Relaxed crystal structures

Sc8Ti9RhB36 (R-3m), relaxed in r2SCAN:
{"group": "R-3m", "cell": {"a": 9.187, "c": 20.269}, "sites": [["Sc", "6c", 0, 0, 0.3335], ["Sc", "18f", 0.3329, 0, 0], ["Ti", "3b", 0, 0, 0.5], ["Ti", "6c", 0, 0, 0.1677], ["Ti", "18g", 0.3333, 0, 0.5], ["Rh", "3a", 0, 0, 0], ["B", "18h", 0.1111, 0.8889, 0.0894], ["B", "18h", 0.1113, 0.8887, 0.246], ["B", "18h", 0.1112, 0.8888, 0.4204], ["B", "18h", 0.1107, 0.8893, 0.9114], ["B", "18h", 0.1116, 0.8884, 0.5792], ["B", "18h", 0.1116, 0.8884, 0.7537]]}

Sc8Ti9WB36 (R-3m), relaxed in r2SCAN:
{"group": "R-3m", "cell": {"a": 9.196, "c": 20.157}, "sites": [["Sc", "6c", 0, 0, 0.3336], ["Sc", "18f", 0.3324, 0, 0], ["Ti", "3b", 0, 0, 0.5], ["Ti", "6c", 0, 0, 0.1656], ["Ti", "18g", 0.3341, 0, 0.5], ["W", "3a", 0, 0, 0], ["B", "18h", 0.1107, 0.8893, 0.0869], ["B", "18h", 0.1111, 0.8889, 0.2457], ["B", "18h", 0.1112, 0.8888, 0.4209], ["B", "18h", 0.1112, 0.8888, 0.5793], ["B", "18h", 0.1111, 0.8889, 0.7539], ["B", "18h", 0.1106, 0.8894, 0.9131]]}

Sc8Ti9WB36 (R-3m), relaxed in PBEsol:
{"group": "R-3m", "cell": {"a": 9.164, "c": 19.912}, "sites": [["Sc", "6c", 0, 0, 0.3336], ["Sc", "18f", 0.3326, 0, 0], ["Ti", "3b", 0, 0, 0.5], ["Ti", "6c", 0, 0, 0.1657], ["Ti", "18g", 0.3341, 0, 0.5], ["W", "3a", 0, 0, 0], ["B", "18h", 0.1107, 0.8893, 0.0868], ["B", "18h", 0.1111, 0.8889, 0.2457], ["B", "18h", 0.1112, 0.8888, 0.4209], ["B", "18h", 0.1112, 0.8888, 0.5793], ["B", "18h", 0.1111, 0.8889, 0.7539], ["B", "18h", 0.1107, 0.8893, 0.9132]]}

Sc8Ti9RhB36 (R-3m), relaxed in PBEsol:
{"group": "R-3m", "cell": {"a": 9.155, "c": 20.007}, "sites": [["Sc", "6c", 0, 0, 0.3335], ["Sc", "18f", 0.3329, 0, 0], ["Ti", "3b", 0, 0, 0.5], ["Ti", "6c", 0, 0, 0.1676], ["Ti", "18g", 0.3334, 0, 0.5], ["Rh", "3a", 0, 0, 0], ["B", "18h", 0.1111, 0.8889, 0.0892], ["B", "18h", 0.1112, 0.8888, 0.2461], ["B", "18h", 0.1112, 0.8888, 0.4204], ["B", "18h", 0.1107, 0.8893, 0.9116], ["B", "18h", 0.1115, 0.8885, 0.5792], ["B", "18h", 0.1115, 0.8885, 0.7537]]}

Sc8Ti9SnB36 (R-3m), relaxed in r2SCAN:
{"group": "R-3m", "cell": {"a": 9.199, "c": 20.564}, "sites": [["Sc", "6c", 0, 0, 0.3334], ["Sc", "18f", 0.3317, 0, 0], ["Ti", "3b", 0, 0, 0.5], ["Ti", "6c", 0, 0, 0.1685], ["Ti", "18g", 0.3324, 0, 0.5], ["Sn", "3a", 0, 0, 0], ["B", "18h", 0.1114, 0.8886, 0.2462], ["B", "18h", 0.1111, 0.8889, 0.4208], ["B", "18h", 0.1112, 0.8888, 0.5791], ["B", "18h", 0.1114, 0.8886, 0.7541], ["B", "18h", 0.1118, 0.8882, 0.0922], ["B", "18h", 0.1119, 0.8881, 0.9079]]}

Sc8Ti9TaB36 (R-3m), relaxed in r2SCAN:
{"group": "R-3m", "cell": {"a": 9.208, "c": 20.216}, "sites": [["Sc", "6c", 0, 0, 0.3335], ["Sc", "18f", 0.3328, 0, 0], ["Ti", "3b", 0, 0, 0.5], ["Ti", "6c", 0, 0, 0.1658], ["Ti", "18g", 0.3337, 0, 0.5], ["Ta", "3a", 0, 0, 0], ["B", "18h", 0.1109, 0.8891, 0.0871], ["B", "18h", 0.1111, 0.8889, 0.2455], ["B", "18h", 0.1112, 0.8888, 0.4212], ["B", "18h", 0.1111, 0.8889, 0.5791], ["B", "18h", 0.111, 0.889, 0.7542], ["B", "18h", 0.1109, 0.8891, 0.9129]]}

Sc8ZrTi9B36 (R-3m), relaxed in r2SCAN:
{"group": "R-3m", "cell": {"a": 9.225, "c": 20.346}, "sites": [["Sc", "6c", 0, 0, 0.3334], ["Sc", "18f", 0.3335, 0, 0], ["Zr", "3a", 0, 0, 0], ["Ti", "3b", 0, 0, 0.5], ["Ti", "6c", 0, 0, 0.1662], ["Ti", "18g", 0.3332, 0, 0.5], ["B", "18h", 0.1111, 0.8889, 0.2453], ["B", "18h", 0.1111, 0.8889, 0.4214], ["B", "18h", 0.1109, 0.8891, 0.5787], ["B", "18h", 0.1109, 0.8891, 0.7547], ["B", "18h", 0.1115, 0.8885, 0.0882], ["B", "18h", 0.1115, 0.8885, 0.9118]]}

Sc8MgTi9B36 (R-3m), relaxed in r2SCAN:
{"group": "R-3m", "cell": {"a": 9.204, "c": 20.371}, "sites": [["Sc", "6c", 0, 0, 0.3334], ["Sc", "18f", 0.3332, 0, 0], ["Mg", "3a", 0, 0, 0], ["Ti", "3b", 0, 0, 0.5], ["Ti", "6c", 0, 0, 0.1678], ["Ti", "18g", 0.3333, 0, 0.5], ["B", "18h", 0.1108, 0.8892, 0.0891], ["B", "18h", 0.1112, 0.8888, 0.2457], ["B", "18h", 0.1111, 0.8889, 0.4211], ["B", "18h", 0.1114, 0.8886, 0.5788], ["B", "18h", 0.1115, 0.8885, 0.7543], ["B", "18h", 0.1108, 0.8892, 0.9111]]}

Sc8Ti9PtB36 (R-3m), relaxed in r2SCAN:
{"group": "R-3m", "cell": {"a": 9.191, "c": 20.344}, "sites": [["Sc", "6c", 0, 0, 0.3335], ["Sc", "18f", 0.3324, 0, 0], ["Ti", "3b", 0, 0, 0.5], ["Ti", "6c", 0, 0, 0.1684], ["Ti", "18g", 0.3328, 0, 0.5], ["Pt", "3a", 0, 0, 0], ["B", "18h", 0.1114, 0.8886, 0.2461], ["B", "18h", 0.1112, 0.8888, 0.4205], ["B", "18h", 0.111, 0.889, 0.9102], ["B", "18h", 0.1115, 0.8885, 0.0906], ["B", "18h", 0.1116, 0.8884, 0.5792], ["B", "18h", 0.1117, 0.8883, 0.7537]]}

Sc8Ti9InB36 (R-3m), relaxed in r2SCAN:
{"group": "R-3m", "cell": {"a": 9.204, "c": 20.53}, "sites": [["Sc", "6c", 0, 0, 0.3333], ["Sc", "18f", 0.3328, 0, 0], ["Ti", "3b", 0, 0, 0.5], ["Ti", "6c", 0, 0, 0.169], ["Ti", "18g", 0.3325, 0, 0.5], ["In", "3a", 0, 0, 0], ["B", "18h", 0.1114, 0.8886, 0.2462], ["B", "18h", 0.1111, 0.8889, 0.4208], ["B", "18h", 0.1113, 0.8887, 0.579], ["B", "18h", 0.1115, 0.8885, 0.7541], ["B", "18h", 0.1116, 0.8884, 0.0917], ["B", "18h", 0.1116, 0.8884, 0.9084]]}
